Relaxed structures from a DFT study of a Si vacancy near the interface of pseudomorphic Si0.75Ge0.25 on Si(001)

They can include metastable forms and reference structures, such as a clean host or a free molecule. Learned potentials proposed many of the starting structures, and made any amorphous part.

A periodic cell (Ge30Si209, charge -1, net moment 1 μB), relaxed in r2SCAN:
239
Lattice="12.174 0 0 0 12.174 0 0 0 32.9198" pbc="T T T"
Si 7.912 0.585 0.676
Si 11.563 1.84 0.683
Si 3.038 3.018 0.698
Si 6.678 4.272 0.676
Ge 10.341 5.461 0.702
Si 1.827 6.67 0.697
Si 5.465 7.909 0.69
Ge 9.117 9.121 0.702
Ge 0.627 10.295 0.681
Si 4.267 11.551 0.703
Si 6.107 6.096 2.047
Ge 0.016 0.014 2.083
Si 3.662 1.204 2.074
Ge 7.311 2.432 2.075
Si 10.971 3.622 2.099
Si 2.41 4.839 2.055
Si 9.752 7.298 2.112
Si 1.233 8.468 2.101
Si 4.858 9.725 2.078
Si 8.474 10.967 2.081
Ge 4.252 5.49 3.438
Si 7.912 6.703 3.435
Si 1.867 0.603 3.467
Si 5.472 1.79 3.46
Si 9.165 3.022 3.474
Si 0.606 4.268 3.458
Si 11.583 7.888 3.473
Si 3.043 9.128 3.464
Si 6.672 10.345 3.458
Ge 10.309 11.56 3.495
Si 3.621 7.316 4.846
Si 7.301 8.512 4.794
Si 10.98 9.705 4.832
Si 2.473 10.969 4.829
Si 6.094 12.172 4.843
Si 9.726 1.239 4.896
Ge 1.218 2.43 4.872
Ge 4.876 3.622 4.879
Ge 8.538 4.873 4.855
Si 0.012 6.073 4.858
Si 7.893 0.64 6.231
Si 1.831 6.682 6.232
Ge 5.488 7.887 6.216
Ge 9.141 9.081 6.21
Ge 0.627 10.366 6.231
Si 4.268 11.614 6.211
Si 11.542 1.824 6.276
Si 3.038 3.048 6.292
Si 6.713 4.253 6.27
Si 10.388 5.465 6.256
Si 3.667 1.227 7.634
Si 7.312 2.442 7.633
Si 10.967 3.652 7.646
Si 2.441 4.879 7.636
Si 6.091 6.055 7.637
Si 9.733 7.252 7.627
Si 1.222 8.5 7.595
Ge 4.896 9.792 7.619
Ge 8.549 10.979 7.627
Si 0.011 0.03 7.654
Si 1.844 0.634 9.008
Si 5.487 1.861 9.002
Si 9.137 3.037 9.01
Si 0.622 4.271 9.012
Si 4.273 5.45 9.007
Si 7.916 6.657 8.989
Ge 11.567 7.92 9.014
Ge 3.02 9.146 9.018
Si 6.726 10.37 9.027
Si 10.386 11.583 9.04
Ge 6.14 0.047 10.412
Si 9.747 1.224 10.389
Si 1.261 2.462 10.377
Si 4.879 3.654 10.409
Si 8.504 4.854 10.37
Si 0.039 6.083 10.399
Ge 3.677 7.274 10.432
Ge 7.331 8.513 10.397
Si 10.968 9.768 10.426
Si 2.396 10.991 10.395
Si 7.977 0.661 11.832
Ge 11.601 1.813 11.772
Si 3.048 3.067 11.783
Si 6.709 4.271 11.776
Ge 10.335 5.523 11.756
Si 1.82 6.683 11.813
Si 5.52 7.882 11.821
Si 9.155 9.172 11.8
Si 0.622 10.35 11.789
Ge 4.241 11.586 11.788
Si 3.618 1.251 13.168
Si 7.362 2.501 13.184
Ge 10.974 3.682 13.206
Si 2.454 4.88 13.18
Si 6.127 6.072 13.189
Si 9.723 7.353 13.168
Si 1.25 8.533 13.15
Ge 4.902 9.719 13.213
Si 8.552 10.986 13.178
Si 0.024 12.146 13.183
Si 1.838 0.571 14.547
Ge 5.489 1.851 14.532
Si 4.285 5.489 14.541
Si 10.372 11.571 14.548
Si 9.134 3.153 14.621
Si 0.651 4.285 14.566
Si 7.941 6.72 14.569
Ge 11.57 7.96 14.551
Si 3.035 9.111 14.575
Si 6.761 10.365 14.582
Ge 9.733 1.249 15.927
Ge 1.244 2.427 15.933
Si 4.903 3.698 15.935
Si 3.682 7.299 15.923
Si 7.356 8.534 15.948
Si 2.415 10.926 15.939
Si 6.079 12.168 15.921
Si 8.605 4.999 16.042
Ge 0.04 6.102 15.995
Si 10.961 9.789 15.966
Si 7.862 0.642 17.288
Si 11.567 1.854 17.333
Si 3.101 3.057 17.305
Si 6.73 4.313 17.296
Si 1.899 6.73 17.344
Si 5.508 7.927 17.271
Si 4.252 11.549 17.273
Si 9.163 9.157 17.353
Si 0.618 10.285 17.352
Si 10.412 5.677 17.522
Si 3.659 1.204 18.641
Si 7.301 2.467 18.649
Si 4.854 9.726 18.635
Si 8.473 11.002 18.624
Si 12.159 12.157 18.648
Si 10.982 3.699 18.689
Si 2.47 4.866 18.661
Si 6.133 6.126 18.656
Si 1.105 8.41 18.77
Si 9.936 7.636 19.023
Si 1.822 0.584 19.993
Si 5.479 1.82 20.002
Si 9.139 3.043 20.008
Si 0.643 4.281 20.042
Si 4.3 5.483 20.012
Si 7.963 6.747 20.031
Si 3.015 9.082 19.965
Si 6.674 10.334 19.999
Si 10.313 11.522 19.979
Si 10.773 9.437 21.01
Si 0.007 6.227 21.187
Si 9.724 1.187 21.348
Si 2.396 10.895 21.322
Si 1.224 2.412 21.35
Si 4.877 3.643 21.363
Si 8.539 4.88 21.363
Si 3.631 7.287 21.363
Si 7.233 8.51 21.39
Si 6.059 12.154 21.354
Si 0.477 10.159 22.496
Si 10.423 5.493 22.632
Si 7.895 0.582 22.706
Si 11.559 1.787 22.694
Si 3.043 3.017 22.712
Si 6.708 4.247 22.713
Si 1.785 6.64 22.667
Si 5.43 7.888 22.736
Si 9.109 9.092 22.663
Si 4.217 11.528 22.698
Si 12.125 12.043 23.946
Si 10.956 3.644 24.029
Si 9.735 7.268 24.03
Si 1.182 8.477 24.006
Si 8.516 10.92 24.044
Si 3.635 1.181 24.061
Si 7.297 2.411 24.068
Si 2.424 4.845 24.056
Si 6.076 6.062 24.077
Si 4.839 9.721 24.076
Si 1.776 0.53 25.356
Si 5.465 1.793 25.421
Si 9.136 3.023 25.408
Si 0.597 4.229 25.411
Si 4.246 5.447 25.424
Si 7.918 6.667 25.414
Si 11.549 7.883 25.402
Si 2.996 9.107 25.399
Si 6.687 10.316 25.413
Si 10.341 11.526 25.4
Si 1.192 2.376 26.742
Si 9.74 1.189 26.767
Si 4.857 3.62 26.782
Si 8.514 4.839 26.78
Si 12.16 6.059 26.773
Si 3.628 7.283 26.766
Si 7.3 8.492 26.776
Si 10.947 9.707 26.774
Si 2.411 10.928 26.77
Si 6.082 12.143 26.78
Si 7.91 0.583 28.136
Si 11.558 1.799 28.14
Si 3.022 2.998 28.121
Si 6.685 4.23 28.143
Si 10.338 5.45 28.142
Si 1.812 6.671 28.137
Si 5.463 7.887 28.126
Si 9.123 9.108 28.143
Si 0.595 10.322 28.142
Si 4.245 11.538 28.133
Si 3.644 1.193 29.504
Si 7.298 2.406 29.507
Si 10.952 3.628 29.51
Si 2.423 4.837 29.489
Si 6.069 6.061 29.497
Si 9.727 7.278 29.503
Si 1.212 8.499 29.505
Si 4.863 9.712 29.493
Si 8.517 10.938 29.508
Si 12.171 12.151 29.506
Si 1.822 0.587 30.873
Si 5.469 1.805 30.875
Si 9.121 3.018 30.872
Si 0.609 4.242 30.87
Si 4.245 5.452 30.866
Si 7.893 6.677 30.86
Si 11.556 7.888 30.86
Si 3.047 9.104 30.867
Si 6.684 10.331 30.864
Si 10.345 11.554 30.869
Si 9.741 1.201 32.246
Si 1.219 2.418 32.239
Si 4.855 3.634 32.243
Si 8.492 4.849 32.22
Si 0.016 6.078 32.23
Si 3.645 7.281 32.244
Si 7.271 8.498 32.224
Si 10.95 9.717 32.208
Si 2.47 10.941 32.225
Si 6.083 12.153 32.241

A periodic cell (Ge30Si209, charge -1, net moment 1 μB), relaxed in r2SCAN:
239
Lattice="12.174 0 0 0 12.174 0 0 0 32.9198" pbc="T T T"
Si 7.909 0.611 0.679
Si 11.556 1.867 0.684
Si 3.031 3.044 0.703
Si 6.672 4.298 0.681
Ge 10.334 5.488 0.703
Si 1.823 6.696 0.703
Si 5.465 7.937 0.701
Ge 9.116 9.145 0.706
Ge 0.623 10.32 0.685
Si 4.264 11.576 0.709
Ge 0.008 0.037 2.083
Si 3.654 1.225 2.077
Ge 7.305 2.453 2.078
Si 10.962 3.645 2.099
Si 2.402 4.86 2.058
Si 6.102 6.118 2.052
Si 9.746 7.319 2.115
Si 1.226 8.49 2.105
Si 4.854 9.748 2.085
Si 8.47 10.988 2.083
Ge 4.247 5.5 3.438
Si 7.91 6.713 3.438
Si 1.861 0.614 3.467
Si 5.467 1.801 3.461
Si 9.16 3.034 3.475
Si 0.6 4.279 3.458
Si 11.579 7.898 3.476
Si 3.039 9.139 3.467
Si 6.67 10.357 3.461
Ge 10.306 11.571 3.496
Si 6.088 0.005 4.843
Si 3.613 7.32 4.845
Si 7.296 8.518 4.795
Si 10.973 9.711 4.833
Si 2.465 10.975 4.828
Si 9.721 1.246 4.895
Ge 1.209 2.437 4.871
Ge 4.87 3.628 4.879
Ge 8.534 4.88 4.857
Si 0.006 6.079 4.86
Si 7.89 0.636 6.228
Si 1.826 6.677 6.232
Ge 5.483 7.879 6.212
Ge 9.138 9.075 6.21
Ge 0.622 10.361 6.231
Si 4.263 11.609 6.208
Si 11.537 1.821 6.275
Si 3.033 3.045 6.289
Si 6.71 4.249 6.268
Si 10.387 5.459 6.258
Si 3.66 1.219 7.628
Si 7.309 2.434 7.628
Si 10.966 3.643 7.649
Si 2.435 4.87 7.635
Si 6.086 6.047 7.635
Si 9.729 7.241 7.629
Si 1.213 8.491 7.595
Ge 4.884 9.777 7.61
Ge 8.542 10.97 7.622
Si 0.003 0.021 7.651
Si 1.84 0.617 9.001
Si 5.484 1.842 8.991
Si 9.134 3.018 9.007
Si 0.625 4.251 9.018
Si 4.27 5.433 9.002
Si 7.913 6.635 8.988
Ge 11.563 7.899 9.018
Ge 3.011 9.128 9.016
Si 6.716 10.343 9.01
Si 10.382 11.562 9.033
Ge 6.124 0.013 10.388
Si 9.741 1.199 10.381
Si 1.268 2.435 10.382
Si 4.879 3.631 10.398
Si 8.498 4.827 10.371
Si 0.033 6.056 10.405
Ge 3.664 7.25 10.428
Ge 7.324 8.491 10.386
Si 10.961 9.747 10.423
Si 2.386 10.973 10.388
Si 7.961 0.607 11.8
Ge 11.601 1.776 11.763
Si 3.067 3.031 11.785
Si 6.702 4.233 11.773
Ge 10.331 5.482 11.761
Si 1.817 6.642 11.82
Si 5.511 7.857 11.806
Si 9.147 9.14 11.793
Si 0.617 10.321 11.784
Ge 4.231 11.563 11.777
Si 1.248 8.5 13.143
Si 3.645 1.219 13.183
Si 7.337 2.425 13.15
Ge 10.966 3.628 13.206
Si 2.455 4.827 13.185
Si 6.107 6.043 13.169
Si 9.709 7.316 13.159
Ge 4.895 9.697 13.192
Si 8.545 10.953 13.17
Si 0.024 12.113 13.181
Si 1.846 0.554 14.533
Si 4.282 5.453 14.544
Si 7.915 6.679 14.544
Ge 11.565 7.919 14.532
Si 10.37 11.529 14.541
Ge 5.519 1.79 14.579
Si 9.106 3.027 14.57
Si 0.653 4.207 14.568
Si 3.038 9.083 14.559
Si 6.745 10.339 14.565
Si 4.891 3.658 15.943
Si 8.52 4.854 15.916
Ge 0.025 6.038 15.949
Si 3.666 7.272 15.918
Si 7.32 8.507 15.914
Si 10.961 9.745 15.949
Si 2.463 10.925 15.902
Ge 9.739 1.177 15.96
Ge 1.224 2.355 15.98
Si 6.159 12.109 15.996
Si 3.085 3.044 17.314
Si 6.721 4.233 17.305
Si 10.33 5.411 17.302
Si 1.865 6.696 17.317
Si 5.491 7.901 17.276
Si 9.133 9.094 17.293
Si 0.646 10.341 17.275
Si 4.277 11.539 17.283
Si 7.979 0.49 17.425
Si 11.559 1.728 17.41
Si 3.694 1.212 18.642
Si 6.1 6.074 18.648
Si 9.767 7.265 18.627
Si 1.19 8.52 18.65
Si 7.346 2.391 18.67
Si 10.958 3.609 18.683
Si 2.438 4.867 18.666
Si 4.878 9.723 18.653
Si 8.709 10.836 18.832
Si 0.009 12.043 18.773
Si 1.857 0.652 19.997
Si 5.505 1.814 20.018
Si 0.575 4.354 20.02
Si 4.264 5.492 20.013
Si 7.939 6.657 19.996
Si 11.427 8.211 19.984
Si 3.017 9.166 20.003
Si 6.726 10.315 20.006
Si 9.181 2.908 20.055
Si 10.701 11.002 20.398
Si 12.097 6.276 21.296
Si 9.845 0.994 21.369
Si 1.197 2.49 21.356
Si 4.873 3.657 21.363
Si 8.541 4.807 21.357
Si 3.626 7.333 21.355
Si 7.305 8.488 21.365
Si 2.401 11.003 21.373
Si 6.109 12.154 21.368
Si 0.361 10.53 22.491
Si 7.942 0.606 22.717
Si 11.555 1.867 22.732
Si 3.026 3.085 22.713
Si 6.698 4.267 22.721
Si 10.342 5.53 22.693
Si 1.76 6.775 22.684
Si 5.457 7.923 22.718
Si 9.1 9.166 22.706
Si 4.252 11.589 22.713
Si 1.082 8.671 23.92
Si 2.397 4.934 24.046
Si 0.01 0.05 24.077
Si 3.643 1.251 24.071
Si 7.309 2.439 24.069
Si 10.947 3.707 24.059
Si 6.072 6.101 24.071
Si 9.717 7.346 24.052
Si 4.848 9.762 24.069
Si 8.511 10.966 24.086
Si 2.95 9.189 25.348
Si 1.823 0.648 25.443
Si 5.472 1.851 25.428
Si 9.126 3.076 25.425
Si 0.596 4.3 25.427
Si 4.229 5.512 25.416
Si 7.895 6.726 25.425
Si 11.547 7.965 25.395
Si 6.671 10.367 25.441
Si 10.347 11.601 25.428
Si 3.597 7.361 26.738
Si 6.068 0.026 26.797
Si 9.73 1.248 26.791
Si 1.209 2.476 26.794
Si 4.849 3.683 26.78
Si 8.505 4.896 26.787
Si 12.159 6.137 26.77
Si 7.286 8.544 26.794
Si 10.94 9.77 26.787
Si 2.42 10.986 26.783
Si 6.674 4.287 28.146
Si 10.336 5.51 28.14
Si 1.81 6.73 28.14
Si 5.436 7.942 28.122
Si 0.597 10.373 28.148
Si 7.898 0.637 28.151
Si 11.557 1.857 28.154
Si 3.035 3.074 28.156
Si 9.116 9.158 28.152
Si 4.242 11.586 28.156
Si 12.168 0.026 29.512
Si 3.637 1.243 29.518
Si 7.283 2.459 29.515
Si 10.946 3.684 29.515
Si 2.425 4.904 29.509
Si 6.051 6.115 29.497
Si 9.721 7.326 29.509
Si 1.209 8.55 29.513
Si 4.858 9.757 29.508
Si 8.509 10.985 29.516
Si 1.817 0.628 30.883
Si 5.463 1.844 30.888
Si 9.114 3.063 30.873
Si 0.606 4.287 30.875
Si 4.244 5.502 30.885
Si 7.883 6.718 30.86
Si 11.553 7.927 30.865
Si 3.043 9.144 30.878
Si 6.681 10.367 30.874
Si 10.342 11.593 30.872
Si 6.078 0.013 32.248
Si 9.733 1.239 32.245
Si 1.21 2.457 32.243
Si 8.481 4.887 32.222
Si 0.01 6.115 32.236
Si 7.267 8.532 32.231
Si 10.945 9.753 32.211
Si 2.465 10.977 32.232
Si 4.846 3.671 32.252
Si 3.641 7.322 32.259

A periodic cell (Ge30Si209), relaxed in r2SCAN:
239
Lattice="12.174 0 0 0 12.174 0 0 0 32.9198" pbc="T T T"
Si 7.917 0.6 0.677
Si 11.568 1.854 0.677
Si 3.039 3.034 0.697
Si 6.678 4.286 0.676
Ge 10.338 5.476 0.698
Si 1.827 6.685 0.698
Si 5.468 7.925 0.698
Ge 9.12 9.135 0.705
Ge 0.629 10.31 0.683
Si 4.27 11.566 0.707
Si 6.105 6.107 2.049
Ge 0.013 0.028 2.082
Si 3.659 1.218 2.075
Ge 7.309 2.444 2.075
Si 10.968 3.634 2.094
Si 2.407 4.851 2.054
Si 9.749 7.308 2.113
Si 1.23 8.48 2.103
Si 4.857 9.739 2.083
Si 8.473 10.98 2.083
Ge 4.248 5.496 3.437
Si 7.911 6.709 3.437
Si 1.863 0.612 3.467
Si 5.47 1.799 3.46
Si 9.164 3.03 3.473
Si 0.601 4.276 3.456
Si 11.58 7.894 3.475
Si 3.04 9.136 3.466
Si 6.671 10.354 3.461
Ge 10.308 11.569 3.495
Si 6.088 0.004 4.843
Si 3.613 7.318 4.845
Si 7.296 8.516 4.795
Si 10.973 9.71 4.832
Si 2.466 10.975 4.828
Si 9.721 1.245 4.896
Ge 1.209 2.437 4.872
Ge 4.869 3.627 4.88
Ge 8.534 4.877 4.857
Si 0.005 6.077 4.859
Si 7.888 0.642 6.231
Si 1.823 6.682 6.232
Ge 5.48 7.883 6.213
Ge 9.135 9.08 6.21
Ge 0.62 10.367 6.231
Si 4.261 11.616 6.209
Si 11.534 1.827 6.279
Si 3.03 3.05 6.291
Si 6.708 4.252 6.27
Si 10.383 5.464 6.261
Si 3.657 1.226 7.633
Si 7.304 2.44 7.634
Si 2.429 4.877 7.638
Si 6.08 6.051 7.638
Si 9.722 7.248 7.63
Si 1.209 8.498 7.594
Ge 4.882 9.785 7.61
Ge 8.539 10.977 7.624
Si 0.001 0.029 7.654
Si 10.959 3.651 7.656
Si 1.835 0.63 9.007
Si 5.477 1.855 9
Si 9.123 3.033 9.018
Si 0.617 4.263 9.023
Si 4.262 5.444 9.008
Si 7.903 6.648 8.992
Ge 11.555 7.913 9.016
Ge 3.007 9.142 9.014
Si 6.711 10.356 9.015
Si 10.377 11.576 9.037
Ge 6.119 0.026 10.397
Si 9.735 1.213 10.388
Si 1.26 2.45 10.389
Si 4.867 3.645 10.41
Si 8.48 4.846 10.383
Si 0.023 6.074 10.405
Ge 3.658 7.269 10.429
Ge 7.313 8.505 10.394
Si 10.953 9.761 10.425
Si 2.381 10.984 10.391
Si 7.954 0.628 11.809
Ge 11.593 1.796 11.772
Si 3.055 3.045 11.799
Si 6.68 4.264 11.793
Ge 10.318 5.507 11.762
Si 1.806 6.671 11.815
Si 5.497 7.879 11.817
Si 9.137 9.16 11.796
Si 0.608 10.341 11.786
Ge 4.224 11.573 11.786
Si 1.235 8.525 13.148
Si 3.628 1.223 13.192
Si 7.325 2.452 13.156
Ge 10.956 3.658 13.207
Si 2.445 4.864 13.179
Si 6.081 6.079 13.2
Si 9.696 7.34 13.166
Ge 4.881 9.712 13.216
Si 8.534 10.969 13.176
Si 0.013 12.13 13.187
Ge 11.55 7.952 14.537
Si 10.358 11.547 14.545
Si 1.829 0.562 14.552
Ge 5.504 1.807 14.576
Si 9.095 3.067 14.573
Si 0.645 4.26 14.558
Si 4.239 5.498 14.573
Si 7.906 6.713 14.561
Si 3.012 9.107 14.581
Si 6.741 10.355 14.58
Ge 9.726 1.208 15.944
Ge 1.231 2.411 15.944
Si 4.872 3.68 15.926
Si 8.51 4.891 15.932
Si 7.318 8.533 15.949
Si 2.429 10.931 15.946
Ge 0.011 6.083 15.961
Si 3.604 7.314 15.976
Si 10.946 9.77 15.966
Si 6.143 12.129 15.997
Si 11.557 1.823 17.342
Si 3.078 3.074 17.304
Si 6.695 4.252 17.284
Si 10.325 5.467 17.319
Si 5.469 7.918 17.286
Si 9.142 9.129 17.341
Si 0.596 10.358 17.337
Si 4.267 11.554 17.292
Si 7.967 0.535 17.414
Si 1.78 6.758 17.41
Si 3.699 1.242 18.632
Si 6.052 6.067 18.632
Si 0.028 0.014 18.704
Si 7.322 2.425 18.657
Si 10.948 3.653 18.669
Si 2.42 4.883 18.672
Si 9.713 7.286 18.69
Si 4.868 9.736 18.662
Si 1.062 8.581 18.824
Si 8.683 10.895 18.841
Si 1.879 0.665 19.985
Si 5.503 1.826 20.016
Si 9.14 3.023 20.017
Si 0.591 4.28 20.013
Si 4.246 5.482 20.018
Si 7.864 6.649 19.987
Si 3.014 9.159 20.027
Si 6.721 10.32 20.029
Si 11.308 7.997 20.268
Si 10.62 11.467 20.296
Si 9.784 1.208 21.385
Si 1.218 2.461 21.37
Si 4.871 3.653 21.366
Si 8.517 4.846 21.37
Si 12.128 6.094 21.382
Si 3.636 7.319 21.363
Si 7.312 8.47 21.357
Si 2.423 11.012 21.352
Si 6.102 12.163 21.363
Si 0.392 10.519 22.444
Si 9.33 8.97 22.459
Si 7.947 0.574 22.711
Si 11.572 1.874 22.748
Si 3.04 3.071 22.725
Si 6.697 4.238 22.728
Si 10.338 5.436 22.746
Si 1.789 6.733 22.708
Si 5.474 7.899 22.723
Si 4.26 11.584 22.72
Si 1.081 8.642 23.9
Si 8.649 10.845 23.911
Si 0.001 0.023 24.045
Si 9.734 7.285 24.045
Si 3.657 1.237 24.076
Si 7.319 2.403 24.075
Si 10.955 3.655 24.118
Si 2.417 4.904 24.074
Si 6.078 6.072 24.078
Si 4.868 9.742 24.054
Si 2.964 9.171 25.331
Si 6.767 10.313 25.338
Si 1.83 0.617 25.419
Si 5.488 1.823 25.432
Si 9.125 3.028 25.449
Si 0.612 4.279 25.448
Si 4.246 5.484 25.433
Si 7.906 6.691 25.42
Si 11.556 7.935 25.386
Si 10.354 11.549 25.39
Si 3.605 7.341 26.732
Si 6.127 12.142 26.738
Si 9.736 1.191 26.781
Si 1.216 2.438 26.789
Si 4.868 3.652 26.789
Si 8.518 4.868 26.789
Si -0.001 6.119 26.777
Si 7.308 8.523 26.769
Si 10.956 9.741 26.775
Si 2.429 10.96 26.768
Si 7.91 0.598 28.144
Si 11.563 1.82 28.143
Si 3.047 3.04 28.15
Si 10.347 5.487 28.14
Si 1.823 6.712 28.141
Si 5.451 7.93 28.104
Si 9.13 9.134 28.142
Si 0.609 10.349 28.139
Si 4.282 11.549 28.111
Si 6.688 4.265 28.151
Si 3.667 1.206 29.494
Si 7.298 2.43 29.506
Si 10.955 3.655 29.504
Si 2.435 4.878 29.5
Si 6.061 6.101 29.487
Si 9.729 7.306 29.505
Si 1.219 8.531 29.511
Si 4.871 9.736 29.496
Si 8.521 10.956 29.514
Si 0.007 12.173 29.508
Si 1.839 0.604 30.866
Si 5.476 1.823 30.879
Si 9.124 3.042 30.868
Si 0.614 4.265 30.867
Si 4.252 5.485 30.875
Si 7.889 6.704 30.855
Si 11.56 7.91 30.861
Si 3.053 9.129 30.871
Si 6.689 10.348 30.87
Si 10.353 11.572 30.869
Si 9.744 1.221 32.243
Si 1.226 2.436 32.231
Si 4.856 3.654 32.242
Si 8.487 4.87 32.214
Si 0.016 6.096 32.229
Si 7.272 8.516 32.23
Si 10.953 9.736 32.211
Si 2.475 10.961 32.229
Si 6.087 12.17 32.245
Si 3.647 7.306 32.252

A periodic cell (Ge30Si209), relaxed in r2SCAN:
239
Lattice="12.174 0 0 0 12.174 0 0 0 32.9198" pbc="T T T"
Si 7.914 0.601 0.675
Si 11.564 1.854 0.683
Si 3.039 3.032 0.695
Si 6.678 4.287 0.674
Ge 10.342 5.475 0.705
Si 1.829 6.683 0.696
Si 5.467 7.923 0.689
Ge 9.119 9.136 0.704
Ge 0.63 10.309 0.682
Si 4.272 11.569 0.697
Si 6.105 6.108 2.046
Ge 0.013 0.026 2.082
Si 3.659 1.216 2.071
Ge 7.307 2.444 2.075
Si 10.968 3.633 2.1
Si 2.408 4.85 2.053
Si 9.749 7.309 2.114
Si 1.231 8.479 2.101
Si 4.857 9.739 2.074
Si 8.472 10.98 2.081
Ge 4.249 5.497 3.436
Si 7.909 6.71 3.435
Si 1.864 0.61 3.465
Si 5.468 1.797 3.459
Si 9.161 3.03 3.474
Si 0.604 4.275 3.457
Si 11.581 7.895 3.474
Si 3.041 9.137 3.462
Si 6.669 10.352 3.457
Ge 10.306 11.568 3.494
Si 6.086 0.001 4.842
Si 3.614 7.32 4.843
Si 7.294 8.517 4.794
Si 10.973 9.71 4.832
Si 2.466 10.974 4.827
Si 9.719 1.243 4.895
Ge 1.211 2.435 4.871
Ge 4.869 3.626 4.878
Ge 8.531 4.878 4.856
Si 0.005 6.077 4.858
Si 7.886 0.64 6.229
Si 1.824 6.683 6.231
Ge 5.48 7.885 6.215
Ge 9.134 9.081 6.209
Ge 0.62 10.366 6.23
Si 4.26 11.612 6.211
Si 11.535 1.825 6.275
Si 3.031 3.048 6.29
Si 6.705 4.253 6.27
Si 10.381 5.465 6.257
Si 3.656 1.224 7.632
Si 7.301 2.439 7.632
Si 10.958 3.65 7.647
Si 2.431 4.877 7.635
Si 6.079 6.053 7.638
Si 9.721 7.249 7.629
Si 1.21 8.497 7.595
Ge 4.881 9.785 7.618
Ge 8.536 10.976 7.625
Si -0.001 0.027 7.652
Si 1.833 0.627 9.006
Si 5.475 1.854 9
Si 9.124 3.032 9.009
Si 0.614 4.263 9.014
Si 4.262 5.443 9.008
Si 7.904 6.65 8.991
Ge 11.555 7.913 9.015
Ge 3.005 9.137 9.022
Si 6.71 10.359 9.022
Si 10.374 11.575 9.036
Ge 6.119 0.033 10.406
Si 9.731 1.214 10.384
Si 1.251 2.451 10.378
Si 4.866 3.644 10.408
Si 8.487 4.844 10.373
Si 0.025 6.072 10.401
Ge 3.655 7.26 10.438
Ge 7.311 8.504 10.398
Si 10.952 9.76 10.424
Si 2.38 10.983 10.395
Si 7.958 0.639 11.819
Ge 11.586 1.796 11.766
Si 3.04 3.05 11.786
Si 6.692 4.257 11.779
Ge 10.323 5.506 11.756
Si 1.8 6.659 11.825
Si 5.497 7.874 11.822
Si 9.138 9.16 11.798
Si 0.605 10.339 11.788
Ge 4.222 11.576 11.791
Si 1.234 8.52 13.148
Si 3.608 1.238 13.178
Si 7.338 2.468 13.171
Ge 10.955 3.657 13.205
Si 2.43 4.845 13.194
Si 6.098 6.062 13.187
Si 9.703 7.336 13.161
Ge 4.879 9.711 13.218
Si 8.532 10.972 13.176
Si 0.003 12.133 13.182
Si 1.814 0.57 14.545
Ge 5.483 1.829 14.547
Si 4.258 5.474 14.547
Ge 11.553 7.946 14.54
Si 10.353 11.552 14.548
Si 9.112 3.095 14.6
Si 0.627 4.229 14.585
Si 7.918 6.702 14.554
Si 3.008 9.107 14.582
Si 6.741 10.354 14.58
Ge 9.718 1.214 15.949
Si 4.871 3.678 15.938
Si 3.658 7.293 15.926
Si 7.342 8.52 15.935
Si 2.4 10.943 15.934
Si 6.085 12.15 15.945
Ge 1.191 2.368 15.996
Si 8.546 4.93 15.98
Ge 0.018 6.074 15.966
Si 10.944 9.77 15.962
Si 7.877 0.598 17.334
Si 3.071 3.04 17.313
Si 6.7 4.284 17.292
Si 1.866 6.694 17.332
Si 5.498 7.913 17.263
Si 9.147 9.136 17.34
Si 0.586 10.349 17.34
Si 4.235 11.559 17.268
Si 11.515 1.743 17.432
Si 10.362 5.539 17.403
Si 4.864 9.735 18.602
Si 3.628 1.197 18.654
Si 7.28 2.446 18.654
Si 10.947 3.651 18.693
Si 2.462 4.862 18.67
Si 6.118 6.111 18.653
Si 1.237 8.523 18.685
Si 8.498 10.95 18.699
Si 9.851 7.431 18.822
Si 12.055 12.033 18.846
Si 1.795 0.576 20.023
Si 5.453 1.824 20.012
Si 9.105 3.041 20.019
Si 0.625 4.26 20.015
Si 4.293 5.485 20.014
Si 7.945 6.736 20.023
Si 3.088 9.125 19.982
Si 6.641 10.352 19.983
Si 11.723 8.117 20.271
Si 10.18 11.335 20.306
Si 2.434 10.914 21.35
Si 6.062 0 21.362
Si 9.685 1.2 21.381
Si 1.207 2.422 21.371
Si 4.871 3.654 21.371
Si 8.528 4.887 21.371
Si 0.052 6.101 21.376
Si 3.68 7.309 21.363
Si 7.308 8.572 21.351
Si 9.225 9.408 22.439
Si 0.525 10.099 22.459
Si 7.858 0.656 22.747
Si 11.54 1.798 22.705
Si 3.042 3.027 22.72
Si 6.695 4.284 22.723
Si 10.371 5.513 22.703
Si 1.879 6.655 22.742
Si 5.498 7.935 22.725
Si 4.244 11.552 22.724
Si 9.793 7.476 23.895
Si 12.123 12.019 23.908
Si 1.234 8.502 24.037
Si 8.506 10.985 24.04
Si 3.634 1.198 24.072
Si 7.273 2.471 24.097
Si 10.956 3.657 24.063
Si 2.464 4.84 24.095
Si 6.103 6.114 24.074
Si 4.87 9.743 24.081
Si 1.769 0.535 25.344
Si 7.974 6.781 25.337
Si 5.454 1.829 25.442
Si 9.13 3.057 25.427
Si 0.608 4.253 25.426
Si 4.284 5.48 25.442
Si 11.566 7.929 25.384
Si 3.042 9.134 25.42
Si 6.699 10.351 25.422
Si 10.346 11.557 25.389
Si 1.195 2.388 26.741
Si 8.542 4.924 26.737
Si 6.088 0.003 26.785
Si 9.749 1.216 26.768
Si 4.869 3.654 26.801
Si 12.162 6.095 26.764
Si 3.648 7.307 26.782
Si 7.319 8.53 26.773
Si 10.957 9.742 26.768
Si 2.422 10.953 26.773
Si 7.92 0.61 28.137
Si 11.564 1.823 28.144
Si 3.025 3.023 28.123
Si 6.714 4.285 28.122
Si 10.348 5.485 28.139
Si 1.815 6.701 28.134
Si 5.485 7.913 28.13
Si 9.138 9.138 28.144
Si 0.603 10.347 28.141
Si 4.253 11.567 28.138
Si 0.003 -0.001 29.507
Si 3.65 1.219 29.506
Si 7.315 2.447 29.49
Si 10.955 3.655 29.506
Si 2.419 4.862 29.486
Si 6.08 6.089 29.5
Si 9.735 7.306 29.505
Si 1.216 8.524 29.506
Si 4.872 9.736 29.493
Si 8.524 10.963 29.509
Si 1.828 0.608 30.875
Si 5.482 1.837 30.863
Si 9.129 3.042 30.871
Si 0.61 4.264 30.87
Si 4.248 5.473 30.86
Si 7.902 6.7 30.864
Si 11.563 7.909 30.863
Si 3.053 9.124 30.865
Si 6.691 10.353 30.865
Si 10.352 11.574 30.871
Si 6.089 0.005 32.233
Si 9.743 1.221 32.245
Si 1.218 2.438 32.238
Si 4.856 3.655 32.239
Si 8.496 4.868 32.221
Si 0.017 6.096 32.232
Si 3.647 7.298 32.241
Si 7.274 8.518 32.226
Si 10.953 9.736 32.211
Si 2.474 10.959 32.224
